Relaxed structures: R-3c AlF3(01-12) on Pca21 HfO2(100)

1 cell of AlF3(01-12) on 1 of HfO2(100), with [2-1-10] along [010]; the film is strained by +4.6% and +0.8% in the plane and +0.5% along its normal. The learned potential PET-MAD placed the film on the substrate, for up to three pairs of terminations. DFT then relaxed up to 6 Å on each side of the interface, with the rest of the substrate held and the rest of the film rigid, and the same atoms of each slab alone.

The strained slab of R-3c AlF3(01-12) alone (12 Al and 36 F atoms), relaxed in r2SCAN+rVV10:
48
Lattice="5.0147 0 0 0 5.0371 0 0 0 34.56" pbc="T T F"
F 1.347 3.991 6.761
F 3.155 0.085 8.245
F 2.935 2.556 8.23
Al 1.723 3.95 8.378
Al 4.2 1.424 8.704
F 0.566 0.324 8.77
F 0.344 2.752 8.755
F 2.055 3.913 10.238
F 3.766 1.394 10.379
F 0.59 2.452 11.771
F 0.284 4.974 11.781
Al 1.695 3.863 12.019
Al 4.203 1.345 12.1
F 2.793 0.23 12.348
F 3.099 2.761 12.342
F 4.636 1.304 13.811
F 1.295 3.809 13.81
F 2.756 2.258 15.264
F 3.147 4.785 15.25
Al 4.212 1.192 15.545
Al 1.703 3.717 15.553
F 0.252 2.647 15.83
F 0.65 0.134 15.852
F 3.802 1.092 17.286
F 2.128 3.623 17.288
F 0.64 2.067 18.727
F 0.248 4.577 18.74
Al 4.21 1 19.029
Al 1.704 3.511 19.021
F 3.157 2.453 19.328
F 2.759 4.966 19.306
F 4.636 0.905 20.764
F 1.295 3.411 20.763
F 2.756 1.859 22.216
F 3.147 4.386 22.203
Al 4.202 0.797 22.546
Al 1.698 3.317 22.468
F 0.265 2.24 22.803
F 0.627 4.751 22.796
F 2.147 3.261 24.183
F 3.837 0.743 24.328
F 0.544 1.899 25.82
F 0.31 4.326 25.793
Al 1.699 3.232 25.855
Al 4.173 0.705 26.2
F 2.969 2.108 26.344
F 2.734 4.576 26.332
F 4.558 0.659 27.82
